Relaxed structures from a DFT study of monolayer MoSe2 on a polar monolayer of α-In2Se3-type Ga2Se3; 2×2 on √3×√3 cells, rotated by 30°, the polar layer strained to fit

They can include metastable forms, forms that only their symmetry keeps from distorting, and reference structures, such as a clean host or a free molecule. Many lattices were held, and may come from another functional.

A free-standing sheet (2 Ga and 3 Se atoms), relaxed in rev-vdW-DF2:
5
Lattice="3.2938 -1.9017 0 3.2938 1.9017 0 0 0 21" pbc="T T F"
Se 0 0 7.317
Ga 2.196 0 8.473
Se 2.196 0 10.826
Ga 4.392 0 12.428
Se 0 0 13.683

A free-standing sheet (6 Ga, 4 Mo and 17 Se atoms), loosely relaxed in rev-vdW-DF2:
27
Lattice="5.7051 -3.2938 0 5.7051 3.2938 0 0 0 27" pbc="T T F"
Se 7.605 -2.195 6.92
Se 5.707 1.099 6.92
Se 9.509 1.096 6.92
Ga 0 0 8.078
Ga 3.803 0 8.072
Ga 7.607 0 8.077
Se 0 0 10.435
Se 3.803 0 10.424
Se 7.607 0 10.433
Ga 1.902 -1.098 12.03
Ga 5.705 -1.098 12.03
Ga 3.804 2.196 12.03
Se 3.802 -2.19 13.291
Se 1.907 1.096 13.291
Se 5.701 1.094 13.291
Se 6.647 -1.641 16.707
Se 3.803 0 16.696
Se 9.508 -0.01 16.707
Se 6.665 1.652 16.707
Mo 2.859 -1.649 18.383
Mo 0 0 18.385
Mo 5.704 0.006 18.383
Mo 2.848 1.643 18.383
Se 6.652 -1.644 20.062
Se 3.803 0 20.062
Se 9.508 -0.005 20.062
Se 6.66 1.649 20.062

A free-standing sheet (6 Ga, 4 Mo and 17 Se atoms), loosely relaxed in rev-vdW-DF2:
27
Lattice="5.7051 -3.2938 0 5.7051 3.2938 0 0 0 27" pbc="T T F"
Se 0 0 6.904
Se 3.803 0 6.915
Se 7.607 0 6.904
Ga 5.709 -1.1 8.063
Ga 9.509 -1.093 8.063
Ga 7.603 2.194 8.063
Se 1.903 -1.098 10.418
Se 5.704 -1.097 10.418
Se 3.803 2.195 10.418
Ga 7.598 -2.191 12.018
Ga 5.713 1.103 12.018
Ga 9.509 1.088 12.018
Se 0 0 13.292
Se 3.803 0 13.255
Se 7.607 0 13.291
Se 6.655 -1.648 16.694
Se 3.803 0 16.714
Se 9.509 0 16.694
Se 6.656 1.648 16.694
Mo 8.556 -1.645 18.379
Mo 0 0 18.375
Mo 5.708 0 18.379
Mo 8.556 1.644 18.379
Se 6.655 -1.648 20.057
Se 3.803 0 20.056
Se 9.51 0 20.057
Se 6.655 1.648 20.057

A free-standing sheet (6 Ga, 4 Mo and 17 Se atoms), relaxed in r2SCAN+rVV10:
27
Lattice="5.7196 -3.3022 0 5.7196 3.3022 0 0 0 27" pbc="T T F"
Se 1.908 -1.1 6.956
Se 5.718 -1.1 6.956
Se 3.813 2.2 6.956
Ga 7.624 -2.2 8.071
Ga 5.722 1.102 8.071
Ga 9.533 1.098 8.071
Se 7.623 -2.2 10.398
Se 5.723 1.103 10.398
Se 9.533 1.097 10.398
Ga 0 0 11.997
Ga 3.813 0 11.975
Ga 7.626 0 11.995
Se 1.916 -1.096 13.213
Se 5.71 -1.095 13.213
Se 3.813 2.19 13.213
Se 6.682 -1.656 16.717
Se 3.813 0 16.708
Se 9.532 0.011 16.717
Se 6.664 1.646 16.717
Mo 2.855 -1.647 18.375
Mo 0 0 18.377
Mo 5.718 -0.006 18.375
Mo 2.865 1.653 18.375
Se 6.677 -1.653 20.036
Se 3.813 0 20.036
Se 9.532 0.005 20.036
Se 6.669 1.648 20.036

A free-standing sheet (6 Ga, 4 Mo and 17 Se atoms), loosely relaxed in rev-vdW-DF2:
27
Lattice="5.7051 -3.2938 0 5.7051 3.2938 0 0 0 27" pbc="T T F"
Se 1.903 -1.098 6.888
Se 5.704 -1.097 6.888
Se 3.803 2.195 6.888
Ga 0 0 8.143
Ga 3.803 0 8.145
Ga 7.607 0 8.143
Se 7.605 -2.195 9.746
Se 5.707 1.099 9.746
Se 9.509 1.096 9.746
Ga 7.606 -2.196 12.1
Ga 5.706 1.099 12.1
Ga 9.509 1.097 12.1
Se 1.906 -1.096 13.26
Se 5.701 -1.095 13.26
Se 3.803 2.191 13.26
Se 6.665 -1.652 16.746
Se 3.803 0 16.734
Se 9.508 0.011 16.746
Se 6.647 1.641 16.746
Mo 2.848 -1.643 18.422
Mo 0 0 18.424
Mo 5.703 -0.006 18.422
Mo 2.858 1.648 18.422
Se 6.66 -1.649 20.101
Se 3.803 0 20.101
Se 9.508 0.005 20.101
Se 6.652 1.644 20.101

A free-standing sheet (6 Ga, 4 Mo and 17 Se atoms), loosely relaxed in rev-vdW-DF2:
27
Lattice="5.7051 -3.2938 0 5.7051 3.2938 0 0 0 27" pbc="T T F"
Se 0 0 6.871
Se 3.803 0 6.878
Se 7.607 0 6.871
Ga 7.605 -2.195 8.129
Ga 5.707 1.099 8.129
Ga 9.509 1.095 8.129
Se 5.708 -1.1 9.731
Se 9.509 -1.094 9.731
Se 7.603 2.194 9.731
Ga 5.713 -1.103 12.085
Ga 9.509 -1.088 12.085
Ga 7.598 2.192 12.085
Se 3.803 0 13.217
Se 0 0 13.258
Se 7.607 0 13.256
Se 6.656 -1.648 16.737
Se 9.509 0 16.737
Se 6.656 1.647 16.737
Se 3.803 0 16.754
Mo 8.556 -1.645 18.422
Mo 0 0 18.418
Mo 5.707 0 18.422
Mo 8.557 1.645 18.422
Se 6.655 -1.648 20.099
Se 3.803 0 20.099
Se 9.51 0 20.099
Se 6.655 1.648 20.099

A free-standing sheet (6 Ga, 4 Mo and 17 Se atoms), relaxed in r2SCAN+rVV10:
27
Lattice="5.7196 -3.3022 0 5.7196 3.3022 0 0 0 27" pbc="T T F"
Se 7.625 -2.201 6.932
Se 5.721 1.102 6.932
Se 9.533 1.099 6.932
Ga 1.907 -1.101 8.154
Ga 5.719 -1.101 8.154
Ga 3.813 2.201 8.154
Se 3.813 0 9.738
Se 0 0 9.752
Se 7.626 0 9.75
Ga 0 0 12.078
Ga 3.813 0 12.061
Ga 7.626 0 12.076
Se 3.812 -2.191 13.188
Se 1.916 1.097 13.188
Se 5.711 1.095 13.188
Se 6.665 -1.646 16.746
Se 3.813 0 16.738
Se 9.532 -0.01 16.746
Se 6.681 1.656 16.746
Mo 2.865 -1.653 18.405
Mo 0 0 18.407
Mo 5.719 0.005 18.405
Mo 2.856 1.648 18.405
Se 6.67 -1.649 20.066
Se 3.813 0 20.066
Se 9.532 -0.004 20.066
Se 6.677 1.653 20.066

A free-standing sheet (6 Ga, 4 Mo and 17 Se atoms), relaxed in rev-vdW-DF2:
27
Lattice="5.7051 -3.2938 0 5.7051 3.2938 0 0 0 27" pbc="T T F"
Se 1.903 -1.098 6.927
Se 5.704 -1.097 6.927
Se 3.803 2.195 6.927
Ga 7.605 -2.195 8.082
Ga 5.707 1.099 8.082
Ga 9.509 1.096 8.082
Se 7.6 -2.192 10.438
Se 5.712 1.102 10.438
Se 9.509 1.09 10.438
Ga 3.803 0 11.999
Ga 0 0 12.058
Ga 7.607 0 12.055
Se 1.918 -1.089 13.298
Se 5.689 -1.088 13.298
Se 3.803 2.177 13.298
Se 6.667 -1.652 16.698
Se 3.803 0 16.688
Se 9.508 0.012 16.698
Se 6.646 1.64 16.698
Mo 2.847 -1.642 18.374
Mo 0 0 18.376
Mo 5.703 -0.007 18.374
Mo 2.86 1.649 18.374
Se 6.661 -1.65 20.053
Se 3.803 0 20.053
Se 9.508 0.006 20.053
Se 6.651 1.644 20.053

A free-standing sheet (6 Ga, 4 Mo and 17 Se atoms), relaxed in rev-vdW-DF2:
27
Lattice="5.7051 -3.2938 0 5.7051 3.2938 0 0 0 27" pbc="T T F"
Se 7.605 -2.195 6.893
Se 5.706 1.099 6.893
Se 9.509 1.096 6.893
Ga 1.901 -1.098 8.148
Ga 5.705 -1.098 8.148
Ga 3.803 2.196 8.148
Se 3.803 0 9.739
Se 0 0 9.758
Se 7.607 0 9.755
Ga 0 0 12.113
Ga 3.803 0 12.09
Ga 7.607 0 12.11
Se 3.802 -2.183 13.264
Se 1.913 1.093 13.264
Se 5.695 1.091 13.264
Se 6.647 -1.641 16.74
Se 3.803 0 16.73
Se 9.508 -0.011 16.74
Se 6.665 1.652 16.74
Mo 2.858 -1.649 18.417
Mo 0 0 18.418
Mo 5.704 0.006 18.417
Mo 2.848 1.643 18.417
Se 6.652 -1.644 20.095
Se 3.803 0 20.095
Se 9.508 -0.005 20.095
Se 6.66 1.649 20.095

A free-standing sheet (2 Ga and 3 Se atoms), relaxed in optB86b-vdW:
5
Lattice="3.2911 -1.9001 0 3.2911 1.9001 0 0 0 21" pbc="T T F"
Se 0 0 7.32
Ga 2.194 0 8.476
Se 2.194 0 10.826
Ga 4.388 0 12.425
Se 0 0 13.68

A free-standing sheet (6 Ga, 4 Mo and 17 Se atoms), relaxed in optB86b-vdW:
27
Lattice="5.7004 -3.2911 0 5.7004 3.2911 0 0 0 27" pbc="T T F"
Se 1.901 -1.097 6.925
Se 5.7 -1.096 6.925
Se 3.8 2.193 6.925
Ga 7.599 -2.193 8.081
Ga 5.702 1.098 8.081
Ga 9.501 1.095 8.081
Se 7.594 -2.19 10.434
Se 5.707 1.101 10.434
Se 9.501 1.089 10.434
Ga 3.8 0 11.992
Ga 7.6 0 12.05
Ga 0 0 12.052
Se 1.917 -1.088 13.292
Se 5.684 -1.087 13.292
Se 3.8 2.175 13.292
Se 6.661 -1.651 16.699
Se 3.8 0 16.689
Se 9.5 0.012 16.699
Se 6.64 1.639 16.699
Mo 2.845 -1.641 18.376
Mo 0 0 18.377
Mo 5.699 -0.007 18.376
Mo 2.857 1.648 18.376
Se 6.656 -1.648 20.055
Se 3.8 0 20.055
Se 9.5 0.006 20.055
Se 6.646 1.642 20.055

A free-standing sheet (6 Ga, 4 Mo and 17 Se atoms), relaxed in optB86b-vdW:
27
Lattice="5.7004 -3.2911 0 5.7004 3.2911 0 0 0 27" pbc="T T F"
Se 7.599 -2.193 6.894
Se 5.702 1.098 6.894
Se 9.501 1.095 6.894
Ga 1.9 -1.097 8.149
Ga 5.701 -1.097 8.149
Ga 3.8 2.194 8.149
Se 3.8 0 9.737
Se 0 0 9.755
Se 7.6 0 9.753
Ga 0 0 12.108
Ga 3.8 0 12.086
Ga 7.6 0 12.106
Se 3.799 -2.182 13.259
Se 1.911 1.092 13.259
Se 5.69 1.09 13.259
Se 6.641 -1.64 16.738
Se 3.8 0 16.729
Se 9.5 -0.011 16.738
Se 6.66 1.651 16.738
Mo 2.856 -1.647 18.416
Mo 0 0 18.417
Mo 5.699 0.006 18.416
Mo 2.846 1.641 18.416
Se 6.647 -1.643 20.095
Se 3.8 0 20.095
Se 9.5 -0.005 20.095
Se 6.655 1.647 20.095
